Relaxed surfaces of Co2Al (P-3m1)

Miller indices refer to the conventional cell with roughly a = 4.0 Å, c = 4.9 Å. A slab's termination, or an adsorbate's site, needn't be the most stable one. Unless it was free, the lattice is the bulk crystal's, which may come from another functional.

A (11-20) slab (10 Al and 20 Co atoms, net moment 23.5 μB), relaxed in RPBE:
30
Lattice="4.9811 0 0 0 7.0236 0 0 0 22.1301" pbc="T T F"
Al 1.62 2.316 6.915
Al 3.361 4.707 6.915
Co 0 0 7.104
Co 2.491 0 7.085
Co 4.13 2.305 7.089
Co 0.851 4.719 7.089
Co 0 3.512 8.967
Co 2.491 3.512 9.018
Co 0.814 1.186 9.051
Al 3.329 1.171 9.067
Co 4.167 5.837 9.051
Al 1.652 5.853 9.067
Co 0 0 11.065
Co 2.491 0 11.065
Co 4.18 2.348 11.065
Al 1.653 2.362 11.065
Co 0.801 4.676 11.065
Al 3.328 4.661 11.065
Co 0.814 1.186 13.079
Al 3.329 1.171 13.063
Co 2.491 3.512 13.112
Co 4.167 5.837 13.079
Al 1.652 5.853 13.063
Co 0 3.512 13.163
Co 0 0 15.026
Co 2.491 0 15.045
Co 4.13 2.305 15.041
Co 0.851 4.719 15.041
Al 1.62 2.316 15.215
Al 3.361 4.707 15.215

A (11-20) slab with H added as an adsorbate (20 Al, 40 Co and 1 H atoms, net moment 47.4 μB), relaxed in RPBE with the first 36 atoms held:
61
Lattice="4.9811 7.0236 0 -4.9811 7.0236 0 0 0 22.1301" pbc="T T F"
Al 1.62 2.316 5.665
Al -1.62 4.707 5.665
Al 1.62 9.34 5.665
Al -1.62 11.731 5.665
Co -0.851 2.305 5.839
Co 0.851 4.719 5.839
Co -2.491 7.024 5.835
Co 2.491 7.024 5.835
Co -0.851 9.329 5.839
Co 0.851 11.742 5.839
Co 0 0 5.854
Co 0 7.024 5.854
Co 0 3.512 7.717
Co 0 10.535 7.717
Co 0.814 1.186 7.801
Co -2.491 3.512 7.768
Co 2.491 3.512 7.768
Co -0.814 5.837 7.801
Al -3.329 5.853 7.817
Al 1.652 5.853 7.817
Al -1.652 8.194 7.817
Co 0.814 8.21 7.801
Al 3.329 8.194 7.817
Co -0.814 12.861 7.801
Co 0 0 9.815
Co -0.801 2.348 9.815
Al 1.653 2.362 9.815
Al -1.653 4.661 9.815
Co 0.801 4.676 9.815
Co -2.491 7.024 9.815
Co 0 7.024 9.815
Co 2.491 7.024 9.815
Co -0.801 9.371 9.815
Al 1.653 9.386 9.815
Al -1.653 11.685 9.815
Co 0.801 11.699 9.815
Co 0.808 1.184 11.828
Co -0.806 5.842 11.83
Al -3.327 5.851 11.809
Al 1.657 5.852 11.805
Al -1.655 8.194 11.81
Co 0.806 8.202 11.83
Al 3.318 8.186 11.823
Co -0.813 12.862 11.832
Co -2.484 3.511 11.859
Co 0.004 3.513 11.912
Co 2.491 3.515 11.862
Co 0.01 10.536 11.908
Co -0.839 2.292 13.794
Co 0.889 4.724 13.802
Co -4.964 7.014 13.773
Co -2.484 7.018 13.794
Co -0.035 7.034 13.826
Co 2.5 6.98 13.826
Co -0.836 9.316 13.781
Co 0.879 11.732 13.792
Al -1.583 11.701 13.947
Al 1.631 2.321 13.956
Al -1.588 4.698 13.951
Al 1.635 9.319 13.95
H 1.234 6.174 14.715

A (11-20) slab with CO added as an adsorbate (20 Al, 1 C, 40 Co and 1 O atoms, net moment 46.6 μB), relaxed in RPBE with the first 36 atoms held:
62
Lattice="4.9811 7.0236 0 -4.9811 7.0236 0 0 0 22.1301" pbc="T T F"
Al 1.62 2.316 5.665
Al -1.62 4.707 5.665
Al 1.62 9.34 5.665
Al -1.62 11.731 5.665
Co -0.851 2.305 5.839
Co 0.851 4.719 5.839
Co -2.491 7.024 5.835
Co 2.491 7.024 5.835
Co -0.851 9.329 5.839
Co 0.851 11.742 5.839
Co 0 0 5.854
Co 0 7.024 5.854
Co 0 3.512 7.717
Co 0 10.535 7.717
Co 0.814 1.186 7.801
Co -2.491 3.512 7.768
Co 2.491 3.512 7.768
Co -0.814 5.837 7.801
Al -3.329 5.853 7.817
Al 1.652 5.853 7.817
Al -1.652 8.194 7.817
Co 0.814 8.21 7.801
Al 3.329 8.194 7.817
Co -0.814 12.861 7.801
Co 0 0 9.815
Co -0.801 2.348 9.815
Al 1.653 2.362 9.815
Al -1.653 4.661 9.815
Co 0.801 4.676 9.815
Co -2.491 7.024 9.815
Co 0 7.024 9.815
Co 2.491 7.024 9.815
Co -0.801 9.371 9.815
Al 1.653 9.386 9.815
Al -1.653 11.685 9.815
Co 0.801 11.699 9.815
Co 0.804 1.194 11.837
Co -0.815 5.841 11.827
Al -3.329 5.854 11.801
Al 1.654 5.858 11.804
Al -1.654 8.198 11.81
Co 0.812 8.213 11.831
Al 3.335 8.213 11.843
Co -0.811 12.88 11.828
Co -2.472 3.509 11.873
Co 0.002 3.511 11.89
Co 2.487 3.515 11.853
Co -0.005 10.535 11.906
Co 0.834 4.74 13.774
Co -2.517 7.027 13.786
Co -0.031 7.039 13.772
Co 2.445 7.013 13.789
Co -0.873 9.334 13.795
Co 0.827 11.752 13.762
Co -0.012 14.019 13.79
Al 1.587 2.332 13.926
Al 1.597 9.367 13.945
Co -0.886 2.35 13.952
Al -1.642 4.716 13.955
Al -1.638 11.732 13.953
C -0.957 2.054 15.67
O -0.991 1.888 16.825

A (11-20) slab with CO added as an adsorbate (20 Al, 1 C, 40 Co and 1 O atoms, net moment 46.2 μB), relaxed in RPBE with the first 36 atoms held:
62
Lattice="4.9811 7.0236 0 -4.9811 7.0236 0 0 0 22.1301" pbc="T T F"
Al 1.62 2.316 5.665
Al -1.62 4.707 5.665
Al 1.62 9.34 5.665
Al -1.62 11.731 5.665
Co -0.851 2.305 5.839
Co 0.851 4.719 5.839
Co -2.491 7.024 5.835
Co 2.491 7.024 5.835
Co -0.851 9.329 5.839
Co 0.851 11.742 5.839
Co 0 0 5.854
Co 0 7.024 5.854
Co 0 3.512 7.717
Co 0 10.535 7.717
Co 0.814 1.186 7.801
Co -2.491 3.512 7.768
Co 2.491 3.512 7.768
Co -0.814 5.837 7.801
Al -3.329 5.853 7.817
Al 1.652 5.853 7.817
Al -1.652 8.194 7.817
Co 0.814 8.21 7.801
Al 3.329 8.194 7.817
Co -0.814 12.861 7.801
Co 0 0 9.815
Co -0.801 2.348 9.815
Al 1.653 2.362 9.815
Al -1.653 4.661 9.815
Co 0.801 4.676 9.815
Co -2.491 7.024 9.815
Co 0 7.024 9.815
Co 2.491 7.024 9.815
Co -0.801 9.371 9.815
Al 1.653 9.386 9.815
Al -1.653 11.685 9.815
Co 0.801 11.699 9.815
Co 0.807 1.168 11.834
Co -0.811 5.836 11.839
Al -3.326 5.851 11.801
Al 1.657 5.851 11.807
Al -1.662 8.184 11.822
Co 0.812 8.206 11.832
Al 3.326 8.195 11.808
Co -0.802 12.866 11.83
Co 0.009 3.511 11.903
Co -2.487 10.533 11.853
Co -0.012 10.524 11.896
Co 2.477 10.544 11.865
Co -0.832 2.3 13.766
Co 0.885 4.715 13.794
Co -2.5 6.98 13.833
Co 0.018 7.015 13.779
Co 2.493 7.025 13.791
Co 4.946 7.065 13.847
Co -0.835 9.314 13.788
Co 0.939 11.803 13.83
Al -1.571 4.662 13.946
Al -3.342 9.331 13.939
Al -1.565 11.719 13.926
Al 1.632 9.374 13.965
C -3.781 5.907 15.244
O -3.72 6.169 16.406
